Relaxed structures from a DFT study of iPrOH adsorbed on bare α-quartz SiO2(0001), closed by siloxane bridges

They can include metastable forms and reference structures, such as a clean host or a free molecule. Learned potentials proposed many of the starting structures, and made any amorphous part.

A slab (C3H22O78Si35), relaxed in r2SCAN+rVV10 with the first 56 atoms held:
138
Lattice="12.8783 0 0 -6.4392 11.153 0 0 0 29" pbc="T T F"
O 4.898 0.035 5
H 0.004 0.703 5.009
O 0.299 1.628 5
H 8.283 2.296 5.009
O 8.578 3.221 5
H 3.683 3.89 5.009
O 3.978 4.815 5
H -0.916 5.483 5.009
O -0.621 6.408 5
H 7.363 7.076 5.009
O 7.658 8.001 5
H 2.764 8.669 5.009
O 3.058 9.595 5
H -1.836 10.263 5.009
H 6.634 0.006 5.192
H 2.035 1.599 5.192
H 10.314 3.192 5.192
H 5.714 4.786 5.192
H 1.115 6.379 5.192
H -3.485 7.972 5.192
H 4.794 9.565 5.192
O 7.541 0.274 5.441
O 2.942 1.867 5.441
O -1.658 3.46 5.441
O 6.621 5.053 5.441
O 2.022 6.647 5.441
O -2.578 8.24 5.441
O 5.701 9.833 5.441
Si 4.106 0.968 6.098
Si -0.493 2.562 6.098
Si 7.786 4.155 6.098
Si 3.187 5.748 6.098
Si -1.413 7.341 6.098
Si 6.866 8.935 6.098
Si 2.267 10.528 6.098
O 9.677 0.513 6.697
O 5.077 2.107 6.697
O 0.478 3.7 6.697
O 8.757 5.293 6.697
O 4.157 6.887 6.697
O -0.442 8.48 6.697
O -5.042 10.073 6.697
O -0.869 1.538 7.291
O 7.41 3.131 7.291
O 2.81 4.724 7.291
O -1.789 6.317 7.291
O 6.49 7.911 7.291
O 1.891 9.504 7.291
O -2.709 11.097 7.291
Si 10.744 0.739 7.89
Si 6.144 2.333 7.89
Si 1.545 3.926 7.89
Si -3.054 5.519 7.89
Si 5.224 7.113 7.89
Si 0.625 8.706 7.89
Si -3.974 10.299 7.89
O 6.543 0.881 8.46
O 1.945 2.474 8.459
O 10.221 4.066 8.457
O 5.628 5.66 8.453
O 1.03 7.254 8.453
O -3.575 8.847 8.458
O 4.706 10.44 8.459
O 10.145 1.572 9.13
O 5.554 3.169 9.133
O 0.954 4.763 9.133
O -3.644 6.355 9.133
O 4.638 7.947 9.136
O 0.035 9.541 9.134
O -4.568 11.134 9.132
Si 1.861 1.48 9.718
Si 10.135 3.071 9.717
Si 5.544 4.669 9.714
Si 0.943 6.264 9.715
Si -3.657 7.855 9.72
Si 4.625 9.448 9.721
Si 0.024 11.04 9.721
O 7.707 0.239 10.691
O 0.554 1.587 10.672
O 3.11 1.829 10.685
O 8.822 3.179 10.666
O -1.498 3.416 10.685
O 4.227 4.777 10.659
O 6.783 5.024 10.69
O -0.369 6.382 10.662
O 2.19 6.615 10.685
O 7.909 7.958 10.67
O -2.415 8.212 10.69
O 3.314 9.55 10.672
O 5.869 9.806 10.691
O -1.287 11.144 10.672
Si 7.836 0.317 12.306
Si 0.509 1.437 12.297
Si 3.236 1.907 12.299
Si 8.787 3.029 12.292
Si -1.366 3.503 12.3
Si 4.188 4.618 12.28
Si 6.91 5.098 12.305
Si -0.412 6.214 12.288
Si 2.311 6.694 12.299
Si 7.867 7.807 12.295
Si -2.286 8.281 12.306
Si 3.272 9.398 12.297
Si 5.996 9.882 12.307
Si -1.329 10.989 12.297
O 8.864 1.477 12.707
O 4.267 3.068 12.697
O -0.321 4.657 12.668
O 7.939 6.255 12.711
O 3.347 7.843 12.709
O -1.255 9.438 12.711
O -5.85 11.038 12.71
O 2.833 5.266 12.845
O 3.764 0.495 12.858
O 6.381 0.594 12.937
O -0.839 2.088 12.855
O 1.784 2.199 12.931
O 7.439 3.683 12.855
O 10.059 3.791 12.927
O 5.452 5.378 12.931
O -1.76 6.862 12.85
O 0.859 6.972 12.929
O 6.522 8.464 12.857
O -3.74 8.562 12.936
O 1.925 10.054 12.857
O 4.542 10.157 12.938
H 1.399 4.349 14.451
O 0.913 4.399 15.282
H 3.465 3.4 15.379
H 3.219 5.929 15.464
H 2.32 2.375 16.262
C 2.85 3.328 16.282
C 1.868 4.486 16.341
C 2.571 5.835 16.34
H 1.839 6.644 16.319
H 3.524 3.336 17.141
H 3.195 5.953 17.228
H 1.264 4.401 17.25

A slab (C3H22O78Si35), relaxed in r2SCAN+rVV10 with the first 56 atoms held:
138
Lattice="12.8783 0 0 -6.4392 11.153 0 0 0 29" pbc="T T F"
O 4.898 0.035 5
H 0.004 0.703 5.009
O 0.299 1.628 5
H 8.283 2.296 5.009
O 8.578 3.221 5
H 3.683 3.89 5.009
O 3.978 4.815 5
H -0.916 5.483 5.009
O -0.621 6.408 5
H 7.363 7.076 5.009
O 7.658 8.001 5
H 2.764 8.669 5.009
O 3.058 9.595 5
H -1.836 10.263 5.009
H 6.634 0.006 5.192
H 2.035 1.599 5.192
H 10.314 3.192 5.192
H 5.714 4.786 5.192
H 1.115 6.379 5.192
H -3.485 7.972 5.192
H 4.794 9.565 5.192
O 7.541 0.274 5.441
O 2.942 1.867 5.441
O -1.658 3.46 5.441
O 6.621 5.053 5.441
O 2.022 6.647 5.441
O -2.578 8.24 5.441
O 5.701 9.833 5.441
Si 4.106 0.968 6.098
Si -0.493 2.562 6.098
Si 7.786 4.155 6.098
Si 3.187 5.748 6.098
Si -1.413 7.341 6.098
Si 6.866 8.935 6.098
Si 2.267 10.528 6.098
O 9.677 0.513 6.697
O 5.077 2.107 6.697
O 0.478 3.7 6.697
O 8.757 5.293 6.697
O 4.157 6.887 6.697
O -0.442 8.48 6.697
O -5.042 10.073 6.697
O -0.869 1.538 7.291
O 7.41 3.131 7.291
O 2.81 4.724 7.291
O -1.789 6.317 7.291
O 6.49 7.911 7.291
O 1.891 9.504 7.291
O -2.709 11.097 7.291
Si 10.744 0.739 7.89
Si 6.144 2.333 7.89
Si 1.545 3.926 7.89
Si -3.054 5.519 7.89
Si 5.224 7.113 7.89
Si 0.625 8.706 7.89
Si -3.974 10.299 7.89
O 6.538 0.877 8.451
O 1.946 2.475 8.46
O 10.223 4.067 8.457
O 5.622 5.66 8.458
O 1.025 7.253 8.454
O -3.575 8.847 8.457
O 4.709 10.44 8.455
O 10.153 1.574 9.134
O 5.557 3.167 9.136
O 0.948 4.759 9.131
O -3.643 6.354 9.135
O 4.634 7.949 9.133
O 0.038 9.54 9.136
O -4.564 11.134 9.134
Si 1.863 1.481 9.72
Si 10.142 3.074 9.719
Si 5.542 4.668 9.72
Si 0.939 6.259 9.715
Si -3.658 7.855 9.719
Si 4.623 9.449 9.718
Si 0.021 11.042 9.715
O 7.703 0.26 10.68
O 0.551 1.586 10.67
O 3.107 1.832 10.691
O 8.83 3.18 10.669
O -1.492 3.429 10.688
O 4.229 4.77 10.671
O 6.785 5.023 10.691
O -0.376 6.368 10.662
O 2.182 6.607 10.686
O 7.909 7.96 10.67
O -2.415 8.213 10.69
O 3.309 9.561 10.664
O 5.865 9.803 10.691
O -1.29 11.141 10.668
Si 7.832 0.323 12.294
Si 0.508 1.432 12.296
Si 3.233 1.909 12.307
Si 8.789 3.028 12.294
Si -1.365 3.506 12.303
Si 4.186 4.618 12.296
Si 6.91 5.098 12.306
Si -0.415 6.214 12.285
Si 2.316 6.689 12.301
Si 7.863 7.808 12.295
Si -2.29 8.285 12.304
Si 3.267 9.397 12.289
Si 5.987 9.879 12.307
Si -1.331 10.992 12.293
O 8.864 1.474 12.709
O 4.264 3.066 12.71
O -0.332 4.664 12.702
O 7.941 6.256 12.709
O 3.353 7.843 12.686
O -1.253 9.439 12.712
O -5.859 11.034 12.711
O 1.909 10.049 12.829
O 3.762 0.492 12.857
O 6.38 0.595 12.934
O -0.838 2.091 12.856
O 1.779 2.188 12.937
O 7.442 3.682 12.856
O 10.06 3.786 12.934
O 2.835 5.271 12.853
O 5.456 5.376 12.936
O -1.757 6.87 12.855
O 0.856 6.983 12.92
O 6.517 8.463 12.856
O -3.742 8.566 12.935
O 4.532 10.161 12.933
H 0.939 8.481 14.598
O 1.472 8.502 15.4
H -0.826 9.911 15.387
H 1.584 10.57 15.443
C 1.221 9.74 16.07
C -0.265 9.927 16.325
H -0.461 10.883 16.815
H -0.64 9.123 16.961
H 3.084 9.552 17.129
C 2.027 9.705 17.35
H 1.916 10.639 17.901
H 1.686 8.882 17.981

A slab (C3H22O78Si35), relaxed in r2SCAN+rVV10 with the first 56 atoms held:
138
Lattice="12.8783 0 0 -6.4392 11.153 0 0 0 29" pbc="T T F"
O 4.898 0.035 5
H 0.004 0.703 5.009
O 0.299 1.628 5
H 8.283 2.296 5.009
O 8.578 3.221 5
H 3.683 3.89 5.009
O 3.978 4.815 5
H -0.916 5.483 5.009
O -0.621 6.408 5
H 7.363 7.076 5.009
O 7.658 8.001 5
H 2.764 8.669 5.009
O 3.058 9.595 5
H -1.836 10.263 5.009
H 6.634 0.006 5.192
H 2.035 1.599 5.192
H 10.314 3.192 5.192
H 5.714 4.786 5.192
H 1.115 6.379 5.192
H -3.485 7.972 5.192
H 4.794 9.565 5.192
O 7.541 0.274 5.441
O 2.942 1.867 5.441
O -1.658 3.46 5.441
O 6.621 5.053 5.441
O 2.022 6.647 5.441
O -2.578 8.24 5.441
O 5.701 9.833 5.441
Si 4.106 0.968 6.098
Si -0.493 2.562 6.098
Si 7.786 4.155 6.098
Si 3.187 5.748 6.098
Si -1.413 7.341 6.098
Si 6.866 8.935 6.098
Si 2.267 10.528 6.098
O 9.677 0.513 6.697
O 5.077 2.107 6.697
O 0.478 3.7 6.697
O 8.757 5.293 6.697
O 4.157 6.887 6.697
O -0.442 8.48 6.697
O -5.042 10.073 6.697
O -0.869 1.538 7.291
O 7.41 3.131 7.291
O 2.81 4.724 7.291
O -1.789 6.317 7.291
O 6.49 7.911 7.291
O 1.891 9.504 7.291
O -2.709 11.097 7.291
Si 10.744 0.739 7.89
Si 6.144 2.333 7.89
Si 1.545 3.926 7.89
Si -3.054 5.519 7.89
Si 5.224 7.113 7.89
Si 0.625 8.706 7.89
Si -3.974 10.299 7.89
O 6.544 0.881 8.46
O 1.946 2.474 8.456
O 10.223 4.066 8.456
O 5.631 5.662 8.457
O 1.025 7.254 8.458
O -3.571 8.849 8.46
O 4.701 10.437 8.453
O 10.156 1.574 9.135
O 5.555 3.17 9.134
O 0.955 4.761 9.134
O -3.64 6.356 9.135
O 4.62 7.943 9.129
O 0.037 9.542 9.134
O -4.568 11.136 9.132
Si 1.862 1.483 9.719
Si 10.144 3.075 9.719
Si 5.547 4.67 9.718
Si 0.944 6.261 9.719
Si -3.651 7.855 9.721
Si 4.614 9.443 9.712
Si 0.026 11.041 9.721
O 7.708 0.244 10.691
O 0.561 1.603 10.677
O 3.117 1.832 10.68
O 8.832 3.179 10.669
O -1.491 3.432 10.687
O 4.234 4.779 10.667
O 6.79 5.022 10.69
O -0.368 6.367 10.671
O 2.187 6.615 10.69
O 7.917 7.958 10.673
O -2.409 8.211 10.694
O 3.306 9.553 10.666
O 5.865 9.783 10.675
O -1.284 11.142 10.673
Si 7.839 0.319 12.306
Si 0.515 1.429 12.305
Si 3.245 1.914 12.291
Si 8.793 3.027 12.294
Si -1.361 3.5 12.303
Si 4.194 4.625 12.291
Si 6.918 5.097 12.305
Si -0.408 6.21 12.295
Si 2.316 6.693 12.305
Si 7.871 7.804 12.297
Si -2.283 8.283 12.309
Si 3.275 9.402 12.291
Si 5.999 9.872 12.287
Si -1.324 10.991 12.298
O 8.869 1.476 12.708
O 4.272 3.072 12.702
O -0.329 4.658 12.708
O 7.95 6.253 12.711
O 3.349 7.85 12.707
O -1.255 9.441 12.719
O -5.829 11.019 12.658
O 3.771 0.502 12.857
O 6.385 0.596 12.939
O -0.835 2.084 12.852
O 1.794 2.195 12.933
O 7.445 3.681 12.856
O 10.064 3.786 12.933
O 2.847 5.277 12.857
O 5.465 5.38 12.935
O -1.754 6.867 12.858
O 0.862 6.969 12.937
O 6.522 8.458 12.852
O -3.737 8.562 12.942
O 1.929 10.056 12.857
O 4.55 10.161 12.923
H -4.347 10.764 14.684
H 1.338 1.784 15.275
O 0.794 1.017 15.48
H 6.412 9.733 15.494
C -4.768 11.047 15.658
H 3.405 1.067 16.207
H -5.044 8.994 16.247
C -5.628 9.913 16.169
C 2.808 0.24 16.602
H -2.964 10.538 16.732
H 6.846 10.158 17.153
H 2.418 0.53 17.579

A slab (C3H22O78Si35), relaxed in r2SCAN+rVV10 with the first 56 atoms held:
138
Lattice="12.8783 0 0 -6.4392 11.153 0 0 0 29" pbc="T T F"
O 4.898 0.035 5
H 0.004 0.703 5.009
O 0.299 1.628 5
H 8.283 2.296 5.009
O 8.578 3.221 5
H 3.683 3.89 5.009
O 3.978 4.815 5
H -0.916 5.483 5.009
O -0.621 6.408 5
H 7.363 7.076 5.009
O 7.658 8.001 5
H 2.764 8.669 5.009
O 3.058 9.595 5
H -1.836 10.263 5.009
H 6.634 0.006 5.192
H 2.035 1.599 5.192
H 10.314 3.192 5.192
H 5.714 4.786 5.192
H 1.115 6.379 5.192
H -3.485 7.972 5.192
H 4.794 9.565 5.192
O 7.541 0.274 5.441
O 2.942 1.867 5.441
O -1.658 3.46 5.441
O 6.621 5.053 5.441
O 2.022 6.647 5.441
O -2.578 8.24 5.441
O 5.701 9.833 5.441
Si 4.106 0.968 6.098
Si -0.493 2.562 6.098
Si 7.786 4.155 6.098
Si 3.187 5.748 6.098
Si -1.413 7.341 6.098
Si 6.866 8.935 6.098
Si 2.267 10.528 6.098
O 9.677 0.513 6.697
O 5.077 2.107 6.697
O 0.478 3.7 6.697
O 8.757 5.293 6.697
O 4.157 6.887 6.697
O -0.442 8.48 6.697
O -5.042 10.073 6.697
O -0.869 1.538 7.291
O 7.41 3.131 7.291
O 2.81 4.724 7.291
O -1.789 6.317 7.291
O 6.49 7.911 7.291
O 1.891 9.504 7.291
O -2.709 11.097 7.291
Si 10.744 0.739 7.89
Si 6.144 2.333 7.89
Si 1.545 3.926 7.89
Si -3.054 5.519 7.89
Si 5.224 7.113 7.89
Si 0.625 8.706 7.89
Si -3.974 10.299 7.89
O 6.546 0.882 8.46
O 1.945 2.474 8.457
O 10.223 4.067 8.459
O 5.624 5.658 8.451
O 1.025 7.254 8.458
O -3.571 8.848 8.456
O 4.697 10.436 8.453
O 10.156 1.574 9.135
O 5.546 3.165 9.131
O 0.958 4.762 9.135
O -3.644 6.356 9.133
O 4.638 7.946 9.137
O 0.035 9.542 9.133
O -4.564 11.135 9.134
Si 1.863 1.482 9.719
Si 10.142 3.074 9.721
Si 5.537 4.666 9.711
Si 0.942 6.262 9.72
Si -3.656 7.856 9.719
Si 4.621 9.448 9.718
Si 0.023 11.041 9.72
O 7.707 0.24 10.691
O 0.552 1.589 10.67
O 3.108 1.837 10.689
O 8.829 3.177 10.671
O -1.494 3.43 10.692
O 4.223 4.776 10.658
O 6.782 5.012 10.68
O -0.369 6.365 10.671
O 2.186 6.622 10.691
O 7.91 7.968 10.666
O -2.412 8.208 10.69
O 3.31 9.544 10.671
O 5.863 9.819 10.682
O -1.288 11.147 10.67
Si 7.832 0.316 12.306
Si 0.511 1.434 12.295
Si 3.235 1.913 12.304
Si 8.786 3.025 12.296
Si -1.368 3.504 12.308
Si 4.185 4.621 12.28
Si 6.918 5.097 12.293
Si -0.415 6.214 12.296
Si 2.31 6.694 12.306
Si 7.867 7.806 12.293
Si -2.291 8.286 12.306
Si 3.269 9.399 12.297
Si 5.993 9.882 12.297
Si -1.332 10.992 12.295
O 8.862 1.473 12.711
O 4.267 3.073 12.703
O -0.338 4.662 12.711
O 7.954 6.249 12.682
O 3.346 7.846 12.718
O -1.257 9.441 12.709
O -5.851 11.034 12.705
O 6.506 8.454 12.83
O 3.763 0.499 12.857
O 6.379 0.596 12.937
O -0.836 2.088 12.857
O 1.781 2.194 12.935
O 7.436 3.681 12.853
O 10.056 3.781 12.938
O 2.843 5.277 12.853
O 5.457 5.389 12.915
O -1.761 6.87 12.857
O 0.858 6.971 12.938
O -3.745 8.569 12.933
O 1.922 10.052 12.857
O 4.54 10.159 12.933
H 5.715 7.071 14.599
H 3.933 5.712 15.42
O 6.284 7.04 15.375
H 6.313 4.971 15.497
C 5.988 5.839 16.092
C 4.497 5.72 16.356
H 4.268 4.797 16.893
H 4.154 6.567 16.955
H 7.861 6.005 17.137
C 6.801 5.89 17.367
H 6.667 4.975 17.946
H 6.488 6.74 17.976
